Relaxed surfaces of NbMnSi (P-62m)

Miller indices refer to the conventional cell with roughly a = 6.5 Å, c = 3.6 Å. A slab's termination, or an adsorbate's site, needn't be the most stable one. Unless it was free, the lattice is the bulk crystal's, which may come from another functional.

A (11-21) slab (15 Mn, 15 Nb and 15 Si atoms, net moment 42.1 μB), relaxed in r2SCAN with the first 15 atoms held:
45
Lattice="7.4203 0 0 -1.0498 7.3457 0 0 0 25.6629" pbc="T T F"
Nb 3.833 0.866 10.823
Nb 0.315 3.917 10.823
Si 6.37 1.642 11.028
Si 0.724 6.539 11.028
Mn 2.85 3.286 12.22
Si 4.434 5.113 12.235
Nb 1.01 1.164 12.644
Mn 5.673 0.098 12.846
Mn -0.706 5.63 12.846
Nb 5.607 2.911 13.238
Nb 2.088 5.962 13.238
Si 3.547 1.238 13.443
Si 0.724 3.687 13.443
Mn 4.624 5.331 14.635
Si 6.207 7.158 14.65
Si 0.909 1.048 7.262
Mn 5.72 6.596 7.432
Mn 3.212 1.643 7.907
Mn 1.172 3.412 7.907
Nb 3.86 4.451 8.07
Nb 6.042 1.858 8.499
Si 6.428 4.464 8.47
Nb 0.985 6.244 8.499
Si 3.51 6.995 8.47
Mn 1.047 1.207 9.743
Si 2.622 3.024 9.859
Nb 5.603 6.461 10.242
Mn 4.947 3.591 10.392
Mn 2.855 5.405 10.392
Nb 2.747 3.168 15.073
Mn 2.118 0.348 15.306
Mn 0.045 2.146 15.306
Nb 4.908 0.658 15.617
Nb -0.043 4.951 15.617
Si 5.296 3.274 15.792
Si 2.491 5.706 15.792
Mn 6.355 7.327 17.138
Si 1.588 1.831 17.227
Nb 4.568 5.267 17.36
Mn 3.907 2.408 17.721
Mn 1.831 4.208 17.721
Nb 6.626 2.725 17.872
Nb 1.76 6.945 17.872
Si 5.277 0.428 18.308
Si -0.323 5.284 18.308

A (20-21) slab (30 Mn, 30 Nb and 30 Si atoms, net moment 80.6 μB), relaxed in r2SCAN:
90
Lattice="6.4731 0 0 0 18.3376 0 0 0 25.87" pbc="T T F"
Mn 1.65 0.018 7.465
Si 3.206 4.036 8.065
Si 0.013 13.254 8.096
Si 6.397 1.47 8.328
Mn 5.645 3.793 8.408
Nb 4.593 6.244 8.382
Mn 2.491 8.329 8.438
Si 3.3 10.61 8.386
Mn 2.456 12.924 8.402
Nb 1.331 15.54 8.366
Mn 5.763 17.472 8.47
Nb 3.816 1.469 8.687
Si 0.034 8.051 8.731
Nb 0.639 10.686 8.674
Si 3.351 17.172 8.749
Nb 1.406 5.762 8.983
Nb 4.643 14.91 9.022
Mn 1.584 2.867 9.452
Mn 4.855 12.082 9.501
Nb 1.34 0.06 10.334
Nb 4.585 9.238 10.287
Si 3.204 6.933 10.398
Si 6.445 16.093 10.448
Mn 5.649 2.02 10.66
Nb 3.763 4.323 10.745
Si 6.463 4.31 10.657
Mn 5.659 6.632 10.683
Mn 2.412 11.186 10.654
Si 3.213 13.478 10.69
Mn 2.432 15.803 10.716
Nb 0.547 13.497 10.773
Si 3.188 1.758 11.136
Nb 1.304 8.61 11.101
Si 6.439 10.928 11.119
Nb 4.536 17.782 11.117
Mn 1.575 5.725 11.818
Mn 4.812 14.889 11.85
Nb 1.302 2.908 12.549
Si 3.228 9.759 12.524
Si 6.446 0.594 12.554
Nb 4.559 12.078 12.559
Mn 5.642 4.884 12.887
Nb 3.783 7.178 12.913
Si 6.459 7.175 12.918
Mn 5.652 9.462 12.942
Mn 2.415 14.06 12.928
Mn 2.406 0.301 12.983
Nb 0.547 16.344 12.957
Si 3.223 16.347 12.952
Nb 4.538 2.277 13.321
Si 3.209 4.591 13.316
Nb 1.323 11.444 13.311
Si 6.465 13.763 13.346
Mn 1.576 8.633 14.02
Mn 4.812 17.797 14.053
Si 6.425 3.426 14.734
Nb 1.3 5.74 14.753
Si 3.202 12.594 14.751
Nb 4.541 14.912 14.769
Nb 0.526 0.862 15.125
Nb 3.784 10.025 15.097
Si 3.227 0.874 15.213
Mn 2.412 3.165 15.21
Mn 5.669 7.719 15.154
Si 6.45 10.044 15.18
Mn 5.648 12.336 15.216
Mn 2.423 16.89 15.187
Si 3.208 7.429 15.422
Nb 4.576 5.125 15.537
Si 6.441 16.589 15.472
Nb 1.348 14.284 15.583
Mn 4.821 2.318 16.418
Mn 1.619 11.44 16.369
Nb 1.406 8.612 16.848
Nb 4.643 17.76 16.887
Si 0.115 6.35 17.121
Si 3.271 15.471 17.139
Nb 0.579 3.716 17.183
Nb 3.876 12.836 17.196
Mn 2.527 6.051 17.4
Mn 5.728 15.193 17.432
Mn 2.408 1.391 17.462
Si 3.16 3.715 17.542
Nb 4.568 7.982 17.504
Mn 5.692 10.598 17.468
Si 0.063 12.912 17.484
Nb 1.356 17.279 17.488
Si 6.442 1.149 17.805
Si 3.25 10.268 17.774
Mn 4.887 5.167 18.406

A (10-11) slab (24 Mn, 24 Nb and 24 Si atoms, net moment 66.7 μB), relaxed in r2SCAN with the first 26 atoms held:
72
Lattice="7.4203 0 0 1.7735 11.6498 0 0 0 26.9625" pbc="T T F"
Si 6.37 3.088 11.451
Si 3.547 8.913 11.451
Si 2.66 1.289 11.958
Nb 1.488 3.709 11.958
Si 7.257 7.114 11.958
Nb 6.084 9.534 11.958
Si 3.547 5.316 12.466
Si 8.144 11.141 12.466
Mn 4.244 2.945 12.729
Mn 1.421 8.77 12.729
Nb 6.084 5.052 13.224
Nb 3.261 10.877 13.224
Mn 4.244 0.281 13.481
Mn 1.421 6.106 13.481
Nb 6.779 1.792 13.739
Nb 3.956 7.617 13.739
Mn 2.153 1.932 14.233
Mn 6.75 7.756 14.233
Si 0.724 3.947 14.496
Si 5.321 9.772 14.496
Si 4.434 2.149 15.004
Nb 3.261 4.569 15.004
Si 1.61 7.974 15.004
Nb 7.858 10.394 15.004
Si 0.724 0.351 15.512
Si 5.321 6.176 15.512
Mn 2.831 10.188 7.4
Nb 3.347 0.132 7.956
Nb 7.955 5.969 7.95
Mn 6.052 0.28 8.228
Mn 3.233 6.081 8.248
Si 4.67 2.325 8.375
Si 1.836 8.11 8.352
Si 0.93 0.552 8.758
Si 5.546 6.207 8.774
Nb 4.355 8.627 9.048
Nb 7.14 2.862 9.066
Si 1.84 4.376 9.371
Si 6.439 10.204 9.38
Mn 7.143 7.906 9.647
Mn 2.562 2.105 9.655
Nb 4.359 4.222 10.204
Nb 1.548 10.054 10.186
Mn 7.109 5.246 10.417
Mn 4.258 11.081 10.368
Nb 2.193 6.762 10.73
Nb 5.015 0.921 10.751
Mn 0.378 1.075 11.125
Mn 4.983 6.88 11.126
Mn 6.028 3.788 15.841
Mn 3.192 9.634 15.836
Nb 3.267 0.07 16.216
Nb 7.849 5.908 16.233
Mn 5.988 1.106 16.536
Mn 3.187 6.965 16.598
Nb 1.081 2.635 16.75
Nb 5.666 8.45 16.782
Mn 3.882 2.718 17.323
Mn 8.454 8.57 17.3
Si 2.533 4.698 17.578
Si 7.1 10.54 17.599
Nb 5.058 5.362 17.916
Nb 2.187 11.254 17.894
Si 6.21 2.909 18.189
Si 3.263 8.885 18.209
Si 2.353 1.225 18.59
Si 7.033 7.012 18.606
Mn 7.751 4.642 18.722
Mn 4.887 10.535 18.735
Nb 4.851 0.905 19.014
Nb 2.136 6.708 19.006
Mn 4.785 7.538 19.555

A (11-20) slab (12 Mn, 12 Nb and 12 Si atoms, net moment 34.9 μB), relaxed in r2SCAN with the first 13 atoms held:
36
Lattice="3.6277 0 0 0 11.2117 0 0 0 26.8869" pbc="T T F"
Si 1.814 0 11.426
Si 0 3.737 11.426
Si 0 7.474 11.426
Nb 1.814 5.606 11.973
Nb 1.814 2.329 12.77
Nb 1.814 8.883 12.77
Mn 0 0 13.024
Mn 0 4.222 13.863
Mn 0 6.99 13.863
Si 0 1.869 14.662
Si 1.814 5.606 14.662
Si 0 9.343 14.662
Nb 1.814 0 15.21
Mn 0 4.127 7.387
Mn 0 7.084 7.387
Si 1.814 5.606 8.094
Si 0 1.825 8.208
Si 0 9.386 8.208
Nb 1.814 0 8.817
Nb 1.814 3.297 9.518
Nb 1.814 7.915 9.518
Mn 0 5.606 9.766
Mn 0 1.385 10.634
Mn 0 9.826 10.634
Nb 1.814 3.282 15.97
Nb 1.814 7.929 15.97
Mn 0 5.606 16.305
Mn 0 1.386 17.106
Mn 0 9.826 17.106
Si 1.814 0 17.896
Si 0 3.718 17.948
Si 0 7.494 17.948
Nb 1.814 5.606 18.187
Nb 1.814 2.296 19.047
Nb 1.814 8.916 19.047
Mn 0 0 19.625
